Relaxed surfaces of La2SnS5 (Pbam)

Miller indices refer to the conventional cell with roughly a = 7.8 Å, b = 11.2 Å, c = 3.9 Å. A slab's termination, or an adsorbate's site, needn't be the most stable one. Unless it was free, the lattice is the bulk crystal's, which may come from another functional.

A (221) slab (20 La, 50 S and 10 Sn atoms), relaxed in PBEsol:
80
Lattice="11.171 0 0 -5.4098 12.5069 0 0 0 27.1975" pbc="T T F"
S 1.97 1.405 7.748
La 4.915 4.592 8.033
S 2.165 4.911 7.993
S 3.956 1.837 8.192
S 7.64 5.738 8.285
S 4.505 7.453 8.526
S 1.246 8.391 8.515
S -1.938 8.956 8.463
Sn 9.25 1.87 8.596
La -0.362 6.183 8.696
La 3.219 10.193 8.831
Sn 6.967 8.131 8.959
S 6.086 10.535 8.963
S 6.839 2.56 9.251
La -2.391 11.807 9.346
S 0.56 11.384 9.381
La 2.118 3.111 10.164
S -0.859 3.592 10.188
S 9.017 0.119 10.476
S 4.719 4.517 10.801
S 1.025 0.61 10.97
Sn 6.537 0.642 11.049
S 1.461 6.159 11.038
La 7.739 4.78 11.095
S -1.576 6.905 11.112
Sn 3.921 6.913 11.123
La 0.244 9.062 11.112
S 6.453 7.669 11.336
S 3.214 9.332 11.499
S 4.11 1.191 11.655
S -2.38 10.184 11.888
La 5.877 10.656 11.935
La -0.773 1.892 12.69
S 7.41 2.33 12.766
S 0.844 11.393 13.019
S 1.836 3.258 13.206
S -1.387 4.833 13.531
La 4.792 3.558 13.598
Sn 1.089 5.654 13.599
S 6.674 5.654 13.599
La -2.615 7.75 13.6
Sn -1.616 11.907 13.599
S 3.969 11.907 13.599
S 3.564 6.475 13.667
S 0.342 8.05 13.992
S -4.076 12.422 14.179
S 5.939 8.978 14.431
La 2.951 9.416 14.507
La 7.471 0.652 15.263
S 4.558 1.124 15.31
S -1.932 10.117 15.543
S 10.135 1.976 15.699
S 6.896 3.639 15.861
La 1.933 2.246 16.086
Sn -1.744 4.395 16.075
S 3.754 4.403 16.085
La 5.61 6.528 16.103
Sn -4.359 10.667 16.149
S 0.717 5.149 16.16
S 1.153 10.698 16.228
S -2.541 6.791 16.397
S 4.332 11.189 16.721
S 3.037 7.716 17.01
La 0.06 8.197 17.034
S -3.792 12.431 17.816
S 6.51 8.748 17.946
La -0.841 12.008 17.851
S 7.263 0.773 18.235
Sn 6.381 3.177 18.239
La 10.13 1.115 18.367
La 2.54 5.125 18.501
Sn 4.098 9.438 18.601
S 4.116 2.352 18.734
S 0.932 2.917 18.683
S 8.843 3.855 18.671
S 5.709 5.57 18.912
S -1.778 9.471 19.005
S 0.013 6.398 19.204
La -2.738 6.716 19.164
S 0.208 9.903 19.45

A (100) slab (8 La, 20 S and 4 Sn atoms), relaxed in PBEsol:
32
Lattice="4.0112 0 0 0 11.1918 0 0 0 30.3176" pbc="T T F"
S 0 0.981 7.902
S 2.006 8.867 8.295
S 2.006 5.58 8.77
La 0 3.635 9.03
Sn 2.006 11.132 9.254
La 0 7.575 9.814
S 2.006 2.25 10.569
S 0 10.486 10.876
S 0 4.831 11.673
S 2.006 7.856 12.04
La 0 1.848 12.686
Sn 2.006 5.605 13.2
S 2.006 11.16 13.279
La 0 9.272 13.758
S 2.006 3.316 14.323
S 0 6.331 14.686
S 0 0.735 15.631
S 2.006 8.912 15.995
La 0 3.676 16.56
S 2.006 5.564 17.038
Sn 2.006 0.009 17.118
La 0 7.444 17.632
S 2.006 2.26 18.278
S 0 10.427 18.644
S 0 4.89 19.442
S 2.006 7.846 19.749
La 0 1.979 20.503
Sn 2.006 5.536 21.063
La 0 9.231 21.288
S 2.006 11.176 21.548
S 2.006 3.271 22.023
S 0 6.577 22.415

A (201) slab (16 La, 40 S and 8 Sn atoms), relaxed in PBEsol:
64
Lattice="11.171 0 0 0 11.1918 0 0 0 25.9605" pbc="T T F"
S 8.936 2.295 8.03
S 3.35 3.301 8.03
La 6.029 1.964 8.075
La 0.443 3.632 8.075
S 0.872 0.742 8.321
S 6.457 4.854 8.321
S 4.102 0.086 8.626
S 9.687 5.51 8.626
S 1.746 6.285 9.023
S 7.331 10.502 9.023
Sn 9.772 0.148 9.133
Sn 4.187 5.447 9.133
S 4.9 7.84 9.573
S 10.485 8.948 9.573
La 7.912 7.427 9.661
La 2.327 9.36 9.661
La 3.089 1.841 10.593
La 8.674 3.755 10.593
S 6.059 2.298 10.849
S 0.473 3.298 10.849
S 9.287 0.847 11.456
S 3.701 4.749 11.456
Sn 1.222 5.644 11.545
S 6.836 5.597 11.542
Sn 6.807 11.143 11.545
S 1.251 11.19 11.542
S 9.931 6.33 11.86
S 4.345 10.457 11.86
S 2.032 7.901 12.303
S 7.617 8.887 12.303
La 4.979 7.475 12.48
La 10.564 9.313 12.48
La 0.255 1.879 13.48
La 5.841 3.717 13.48
S 3.202 2.305 13.657
S 8.788 3.291 13.657
S 6.474 0.735 14.1
S 0.889 4.861 14.1
Sn 4.012 0.049 14.416
S 9.569 0.001 14.419
Sn 9.598 5.547 14.416
S 3.983 5.595 14.419
S 7.118 6.442 14.504
S 1.533 10.345 14.504
S 10.347 7.894 15.111
S 4.761 8.894 15.111
La 2.145 7.437 15.368
La 7.731 9.351 15.368
La 8.493 1.831 16.299
La 2.907 3.765 16.299
S 0.334 2.244 16.388
S 5.92 3.352 16.388
Sn 6.633 5.744 16.827
Sn 1.047 11.043 16.827
S 3.488 0.689 16.938
S 9.074 4.907 16.938
S 1.133 5.682 17.335
S 6.718 11.106 17.335
S 4.362 6.338 17.639
S 9.948 10.45 17.639
La 10.376 7.56 17.885
S 7.469 7.891 17.931
S 1.884 8.897 17.931
La 4.791 9.228 17.885

A (010) slab (8 La, 20 S and 4 Sn atoms), relaxed in PBEsol:
32
Lattice="7.7738 0 0 0 8.0223 0 0 0 26.8318" pbc="T T F"
S 7.226 6.017 7.731
Sn 1.783 6.017 8.217
S 2.163 0.257 8.675
S 2.163 3.754 8.675
La 7.094 4.049 9.874
La 7.094 7.984 9.874
S 5.169 2.006 9.982
S 4.961 6.017 10.06
S 1.117 2.006 11.056
S 1.127 6.017 11.143
La 3.397 0.01 11.453
La 3.397 4.001 11.453
S 6.248 4.029 12.727
S 6.248 8.005 12.727
Sn 0.006 2.006 13.352
S 3.905 2.006 13.401
S 3.868 6.017 13.431
Sn 7.768 6.017 13.48
S 1.526 0.017 14.105
S 1.526 3.994 14.105
La 4.377 4.022 15.379
La 4.377 8.012 15.379
S 6.646 2.006 15.688
S 6.656 6.017 15.775
S 2.813 2.006 16.772
S 2.605 6.017 16.85
La 0.679 0.038 16.957
La 0.679 3.973 16.957
S 5.61 4.269 18.157
S 5.61 7.765 18.157
Sn 5.99 2.006 18.615
S 0.547 2.006 19.101

A (041) slab (20 La, 50 S and 10 Sn atoms), relaxed in PBEsol with the first 32 atoms held:
80
Lattice="7.7738 0 0 0 19.5624 0 0 0 26.9942" pbc="T T F"
S 2.378 0.342 12.29
S 1.508 10.123 12.29
S 5.004 2.871 12.41
La 3.299 5.321 12.417
S 6.657 12.652 12.41
La 0.588 15.102 12.417
Sn 0 8.048 12.821
S 3.887 8.048 12.821
S 0 17.829 12.821
Sn 3.887 17.829 12.821
La 7.186 0.993 13.224
S 1.117 3.444 13.231
La 4.475 10.774 13.224
S 2.77 13.225 13.231
S 6.265 5.973 13.351
S 5.395 15.754 13.351
S 1.508 6.833 14.585
S 2.378 16.614 14.585
La 3.299 2.031 14.712
S 6.657 9.362 14.704
La 0.588 11.813 14.712
S 5.004 19.143 14.704
Sn 0 4.758 15.115
S 3.887 4.758 15.115
S 0 14.539 15.115
Sn 3.887 14.539 15.115
S 1.117 0.154 15.526
La 4.475 7.485 15.519
S 2.77 9.935 15.526
La 7.186 17.266 15.519
S 6.265 2.683 15.646
S 5.395 12.464 15.646
S 4.754 9.277 7.828
S 6.907 19.058 7.828
La 0.353 2.095 8.042
La 3.534 11.876 8.042
S 7.542 4.996 8.052
S 4.118 14.777 8.052
Sn 4.035 4.688 8.207
Sn 7.626 14.469 8.207
S 2.694 0.157 8.563
S 1.193 9.938 8.563
La 6.959 7.745 8.7
La 4.701 17.526 8.7
S 5.451 2.714 8.89
S 6.21 12.495 8.89
S 2.353 3.567 9.882
S 1.534 13.348 9.882
S 4.916 6.194 10.118
S 6.745 15.975 10.118
La 3.279 8.657 10.156
La 0.608 18.438 10.156
Sn 3.84 1.488 10.468
Sn 0.046 11.269 10.468
S 0.033 1.586 10.617
S 3.854 11.367 10.617
La 7.131 4.357 10.887
S 1.077 6.753 10.855
La 4.53 14.138 10.887
S 2.81 16.534 10.855
S 6.253 9.257 11.076
S 5.408 19.038 11.076
S 1.493 3.494 16.777
S 2.394 13.276 16.777
S 6.538 6.052 17.03
La 0.528 8.414 17.048
S 5.123 15.834 17.03
La 3.359 18.196 17.048
Sn 7.747 1.345 17.27
Sn 3.914 11.126 17.27
La 4.024 4.471 17.731
La 7.636 14.253 17.731
S 3.63 1.427 17.799
S 2.767 6.799 17.819
S 0.257 11.208 17.799
S 1.12 16.58 17.819
S 5.368 9.231 17.859
S 6.293 19.013 17.859
S 1.992 0.692 18.822
S 1.895 10.473 18.822

A (231) slab (20 La, 50 S and 10 Sn atoms), relaxed in PBEsol with the first 32 atoms held:
80
Lattice="11.171 0 0 -2.5292 13.9779 0 0 0 27.1318" pbc="T T F"
S 6.073 8.772 11.523
La 2.12 1.231 11.583
S 10.332 1.658 11.69
S -1.44 12.605 11.906
Sn 4.145 12.605 11.906
S 0.487 9.575 12.123
La 8.7 10.002 12.229
S 4.747 2.461 12.29
S 1.655 13.02 12.607
La 7.705 2.684 12.67
S 1.479 3.991 12.824
Sn 3.969 4.78 13.024
S 9.555 4.78 13.024
S 6.459 5.569 13.224
La 0.234 6.877 13.377
S 3.755 10.518 13.441
S 3.192 7.1 13.758
La 7.881 13.536 13.818
S 4.922 13.964 13.925
Sn 1.265 10.933 14.141
S 6.85 10.933 14.141
S 8.778 7.902 14.358
S 1.866 0.788 14.525
La 5.819 8.33 14.464
S -1.225 11.348 14.842
La 4.825 1.011 14.905
S 9.77 2.319 15.059
Sn 1.089 3.108 15.259
S 6.674 3.108 15.259
S 3.579 3.897 15.459
La 8.524 5.205 15.612
S 0.874 8.846 15.676
S -0.554 5.764 7.95
La 2.182 6.253 8.378
S 7.313 7.47 8.38
S 4.096 8.271 8.441
S 0.861 8.958 8.568
S 1.865 0.038 8.884
Sn -1.408 7.985 8.863
La 6.082 10.056 9.067
S 3.871 0.332 9.339
S 8.943 10.421 9.324
S 2.182 3.464 9.385
La 4.989 2.978 9.596
Sn 9.375 0.275 9.74
S 3.447 11.209 9.915
S 7.641 4.052 10.043
La 0.459 11.606 9.976
S 6.918 0.797 10.442
La -0.496 4.381 10.448
S 4.425 5.695 10.479
Sn 6.888 6.4 10.722
S 1.297 6.508 10.889
S 9.337 7.196 11.168
La 3.134 8.619 11.15
S 6.559 12.155 11.196
S 0.331 5.428 15.975
La 5.035 11.942 16.072
S 2.024 12.3 16.168
S 5.88 6.144 16.365
Sn -1.619 9.369 16.445
S 7.61 13.13 16.691
La 2.977 6.587 16.758
S 4.085 9.282 16.776
S 7.062 9.598 17.047
La -0.711 13.406 17.073
Sn 9.293 1.522 17.325
S 7.046 0.579 17.587
S 3.9 1.208 17.558
S 0.552 2.126 17.838
S 9.333 7.121 17.844
La 5.48 3.547 17.859
La 1.763 10.017 18.097
S 8.598 3.832 18.233
Sn 6.91 7.42 18.225
S -0.839 10.863 18.377
S 2.857 4.462 18.572
La 0.148 4.938 18.731
S 1.329 7.495 18.85
S 5.802 6.191 19.835

A (021) slab (16 La, 40 S and 8 Sn atoms), relaxed in PBEsol:
64
Lattice="7.7738 0 0 0 13.7701 0 0 0 28.0968" pbc="T T F"
S 1.132 6.063 7.878
S 2.755 12.948 7.878
S 2.538 3.048 8.047
S 1.349 9.933 8.047
La 7.552 3.72 8.74
La 4.109 10.605 8.74
S 7.589 1.038 9.015
S 4.072 7.923 9.015
Sn 3.484 1.079 9.291
Sn 0.403 7.964 9.291
La 3.31 5.32 9.678
La 0.577 12.205 9.678
S 6.373 6.186 10.323
S 5.288 13.071 10.323
S 4.988 2.9 10.367
S 6.673 9.785 10.367
S 1.162 3.73 11.158
S 2.725 10.615 11.158
S 2.248 0.495 11.354
S 1.639 7.38 11.354
La 7.117 1.389 11.833
La 4.543 8.274 11.833
S 3.961 5.568 12.416
Sn 7.711 5.565 12.438
Sn 3.949 12.45 12.438
S 7.7 12.453 12.416
La 3.334 2.886 12.945
La 0.553 9.771 12.945
S 6.265 3.772 13.622
S 5.396 10.657 13.622
S 4.989 0.565 13.76
S 6.672 7.451 13.76
S 1.102 1.395 14.336
S 2.785 8.28 14.336
S 1.509 5.073 14.474
S 2.378 11.958 14.474
La 4.44 5.959 15.152
La 7.221 12.844 15.152
Sn 0.063 3.28 15.658
S 3.813 3.277 15.68
S 0.074 10.162 15.68
Sn 3.824 10.165 15.658
La 3.23 0.571 16.264
La 0.657 7.456 16.264
S 6.135 1.465 16.743
S 5.526 8.35 16.743
S 6.612 5.115 16.939
S 5.049 12 16.939
S 2.786 5.945 17.729
S 1.101 12.83 17.729
S 1.401 2.659 17.773
S 2.486 9.544 17.773
La 4.464 3.525 18.418
La 7.197 10.41 18.418
Sn 7.371 0.881 18.806
Sn 4.29 7.766 18.806
S 3.702 0.922 19.081
S 0.185 7.807 19.081
La 0.222 5.125 19.356
La 3.665 12.01 19.356
S 5.236 5.797 20.05
S 6.425 12.682 20.05
S 6.642 2.782 20.219
S 5.019 9.667 20.219

A (120) slab (12 La, 30 S and 6 Sn atoms), relaxed in PBEsol with the first 16 atoms held:
48
Lattice="4.0112 0 0 0 19.1569 0 0 0 28.7565" pbc="T T F"
S 0 4.531 12.362
Sn 2.006 6.195 12.633
S 2.006 15.773 12.633
S 0 7.858 12.904
S 0 18.143 13.412
S 2.006 2.019 13.692
La 0 10.931 13.713
La 0 15.146 14.511
S 2.006 12.939 14.658
S 2.006 9.349 14.904
Sn 2.006 18.928 14.904
S 2.006 5.759 15.149
La 0 3.552 15.296
La 0 7.767 16.094
S 2.006 16.679 16.115
S 0 0.556 16.395
S 0.006 17.557 7.771
S 1.831 9.615 8.165
Sn 2.01 19.111 8.267
S 0.003 1.715 8.43
S 0.781 11.347 8.494
S 2.025 14.869 9.074
La 4.01 4.526 9.502
S 2.003 6.634 9.819
La 3.985 8.902 10.106
Sn 1.916 12.768 10.316
S 2.005 2.965 10.382
La 0.008 16.283 10.635
S 2.01 18.568 10.68
La 0.001 1.33 11.642
S 2.031 10.431 11.575
S 3.966 13.333 11.743
S 2.006 2.884 17.092
S 0.002 10.776 17.189
Sn 2.006 12.498 17.181
S 0.001 14.423 17.227
S 0 5.247 17.892
S 2.006 8.151 18.231
La 0 17.246 18.332
La 0 2.162 19.015
S 2.006 19.086 19.239
Sn 2.006 5.773 19.555
La 0 9.465 19.782
La 4.01 13.518 19.795
S 2.005 15.469 19.885
S 2.005 11.42 20.467
S 2.006 3.531 20.563
S 0.001 6.837 20.902
